Relaxed crystal structures

Ni7Rh2O10 (P-1), relaxed in r2SCAN+U:
{"group": "P-1", "cell": {"a": 5.155, "b": 5.969, "c": 6.627, "alpha": 102.76, "beta": 97, "gamma": 107.21}, "sites": [["Ni", "1a", 0, 0, 0], ["Ni", "2i", 0.1964, 0.8924, 0.3938], ["Ni", "2i", 0.1972, 0.4028, 0.3894], ["Rh", "2i", 0.3878, 0.7939, 0.7985], ["Ni", "2i", 0.3962, 0.3064, 0.804], ["O", "2i", 0.0973, 0.9548, 0.7005], ["O", "2i", 0.1066, 0.4411, 0.6787], ["O", "2i", 0.3222, 0.871, 0.1038], ["O", "2i", 0.3213, 0.3414, 0.1052], ["O", "2i", 0.5039, 0.2444, 0.4966]]}

Ni3Rh2O6 (C2/m), relaxed in r2SCAN+U:
{"group": "C2/m", "cell": {"a": 5.164, "b": 9.056, "c": 5.112, "beta": 109.08}, "sites": [["Ni", "4g", 0, 0.1642, 0], ["Ni", "2c", 0, 0, 0.5], ["Rh", "4h", 0, 0.6614, 0.5], ["O", "4i", 0.2306, 0, 0.2615], ["O", "8j", 0.2584, 0.3184, 0.2639]]}

Ni13Ir2O16 (R-3m), relaxed in r2SCAN+U:
{"group": "R-3m", "cell": {"a": 5.965, "c": 29.115}, "sites": [["Ir", "6c", 0, 0, 0.2486], ["Ni", "9e", 0.5, 0, 0], ["Ni", "18h", 0.5028, 0.4972, 0.2523], ["Ni", "3b", 0, 0, 0.5], ["Ni", "9d", 0.5, 0, 0.5], ["O", "6c", 0, 0, 0.1248], ["O", "6c", 0, 0, 0.3748], ["O", "18h", 0.4966, 0.5034, 0.1258], ["O", "18h", 0.4915, 0.5085, 0.3771]]}

Ni3PtO8 (P4332), relaxed in r2SCAN+U:
{"group": "P4_332", "cell": {"a": 8.055}, "sites": [["Pt", "4b", 0.625, 0.625, 0.625], ["Ni", "12d", 0.125, 0.3863, 0.8637], ["O", "8c", 0.3827, 0.3827, 0.3827], ["O", "24e", 0.1532, 0.8545, 0.1283]]}

Ni13Rh2O16 (R-3m), relaxed in r2SCAN+U:
{"group": "R-3m", "cell": {"a": 5.945, "c": 29.04}, "sites": [["Rh", "6c", 0, 0, 0.2489], ["Ni", "9e", 0.5, 0, 0], ["Ni", "18h", 0.5026, 0.4974, 0.2521], ["Ni", "3b", 0, 0, 0.5], ["Ni", "9d", 0.5, 0, 0.5], ["O", "6c", 0, 0, 0.1248], ["O", "6c", 0, 0, 0.3748], ["O", "18h", 0.4975, 0.5025, 0.1256], ["O", "18h", 0.4905, 0.5095, 0.3773]]}

Ni29Ir2O32 (R-3m), relaxed in r2SCAN+U:
{"group": "R-3m", "cell": {"a": 5.935, "c": 58.19}, "sites": [["Ir", "6c", 0, 0, 0.376], ["Ni", "9e", 0.5, 0, 0], ["Ni", "18h", 0.5027, 0.4973, 0.3741], ["Ni", "6c", 0, 0, 0.2492], ["Ni", "18h", 0.5017, 0.4983, 0.2495], ["Ni", "6c", 0, 0, 0.1253], ["Ni", "18h", 0.4997, 0.5003, 0.1253], ["Ni", "3b", 0, 0, 0.5], ["Ni", "9d", 0.5, 0, 0.5], ["O", "6c", 0, 0, 0.0626], ["O", "18h", 0.5031, 0.4969, 0.0634], ["O", "6c", 0, 0, 0.1874], ["O", "18h", 0.5, 0.5, 0.1874], ["O", "6c", 0, 0, 0.3124], ["O", "18h", 0.4915, 0.5085, 0.3113], ["O", "6c", 0, 0, 0.4378], ["O", "18h", 0.5, 0.5, 0.438]]}

Ni29Ir2O32 (C2/m), relaxed in r2SCAN+U:
{"group": "C2/m", "cell": {"a": 10.258, "b": 5.959, "c": 19.611, "beta": 100.03}, "sites": [["Ir", "4e", 0.25, 0.25, 0], ["Ni", "2b", 0, 0.5, 0], ["Ni", "4i", 0.378, 0, 0.1296], ["Ni", "4i", 0.8791, 0, 0.1256], ["Ni", "8j", 0.6218, 0.2557, 0.1258], ["Ni", "4i", 0.2498, 0, 0.749], ["Ni", "4i", 0.7498, 0, 0.7489], ["Ni", "8j", 0.5002, 0.2499, 0.7489], ["Ni", "4i", 0.125, 0, 0.3757], ["Ni", "4i", 0.6251, 0, 0.3755], ["Ni", "8j", 0.3749, 0.2501, 0.3755], ["Ni", "2c", 0, 0, 0.5], ["Ni", "2d", 0, 0.5, 0.5], ["Ni", "4f", 0.25, 0.25, 0.5], ["O", "4i", 0.0633, 0, 0.1883], ["O", "4i", 0.5663, 0, 0.1889], ["O", "8j", 0.3101, 0.2533, 0.1891], ["O", "4i", 0.1875, 0, 0.5623], ["O", "4i", 0.6873, 0, 0.5622], ["O", "8j", 0.4376, 0.2498, 0.5622], ["O", "4i", 0.3107, 0, 0.9383], ["O", "4i", 0.7993, 0, 0.9342], ["O", "8j", 0.5665, 0.2366, 0.9332], ["O", "4i", 0.4376, 0, 0.313], ["O", "4i", 0.9382, 0, 0.3133], ["O", "8j", 0.687, 0.2508, 0.3135]]}

Ni29Ir2O32 (Cm), relaxed in r2SCAN+U:
{"group": "Cm", "cell": {"a": 10.288, "b": 5.939, "c": 19.639, "beta": 99.96}, "sites": [["Ir", "2a", 0.3767, 0, 0.1276], ["Ir", "2a", 0.1235, 0, 0.8761], ["Ni", "2a", 0.5021, 0, 0.0008], ["Ni", "4b", 0.2504, 0.2564, -0.0008], ["Ni", "2a", 0.8774, 0, 0.1221], ["Ni", "4b", 0.6236, 0.2549, 0.1221], ["Ni", "2a", 0.6235, 0, 0.8734], ["Ni", "4b", 0.3771, 0.2541, 0.8784], ["Ni", "2a", 0.2499, 0, 0.7488], ["Ni", "2a", 0.7484, 0, 0.7483], ["Ni", "4b", 0.4977, 0.2479, 0.7487], ["Ni", "2a", 0.7512, 0, 0.2524], ["Ni", "2a", 0.2493, 0, 0.2514], ["Ni", "4b", 0.5018, 0.2524, 0.2514], ["Ni", "2a", 0.1254, 0, 0.3761], ["Ni", "2a", 0.625, 0, 0.3758], ["Ni", "4b", 0.3755, 0.2496, 0.3758], ["Ni", "2a", 0.8743, 0, 0.6243], ["Ni", "2a", 0.374, 0, 0.6244], ["Ni", "4b", 0.624, 0.2504, 0.6245], ["Ni", "2a", -0.0004, 0, 0.5001], ["Ni", "2a", 0.4997, 0, 0.5002], ["Ni", "4b", 0.2497, 0.2501, 0.5001], ["O", "2a", 0.063, 0, 0.1877], ["O", "2a", 0.5673, 0, 0.1903], ["O", "4b", 0.3125, 0.2548, 0.19], ["O", "2a", 0.9378, 0, 0.8117], ["O", "2a", 0.4337, 0, 0.8106], ["O", "4b", 0.6859, 0.2537, 0.8101], ["O", "2a", 0.1871, 0, 0.5623], ["O", "2a", 0.6867, 0, 0.5622], ["O", "4b", 0.4368, 0.2495, 0.5623], ["O", "2a", 0.8125, 0, 0.4379], ["O", "2a", 0.3125, 0, 0.438], ["O", "4b", 0.5625, 0.2501, 0.438], ["O", "2a", 0.3107, 0, 0.9374], ["O", "2a", 0.803, 0, 0.9332], ["O", "4b", 0.5653, 0.2396, 0.9337], ["O", "2a", 0.6873, 0, 0.0628], ["O", "2a", 0.1985, 0, 0.0656], ["O", "4b", 0.4353, 0.2364, 0.0654], ["O", "2a", 0.438, 0, 0.3133], ["O", "2a", 0.9381, 0, 0.3138], ["O", "4b", 0.6882, 0.25, 0.3138], ["O", "2a", 0.5622, 0, 0.6867], ["O", "2a", 0.0607, 0, 0.6863], ["O", "4b", 0.311, 0.2521, 0.6865]]}
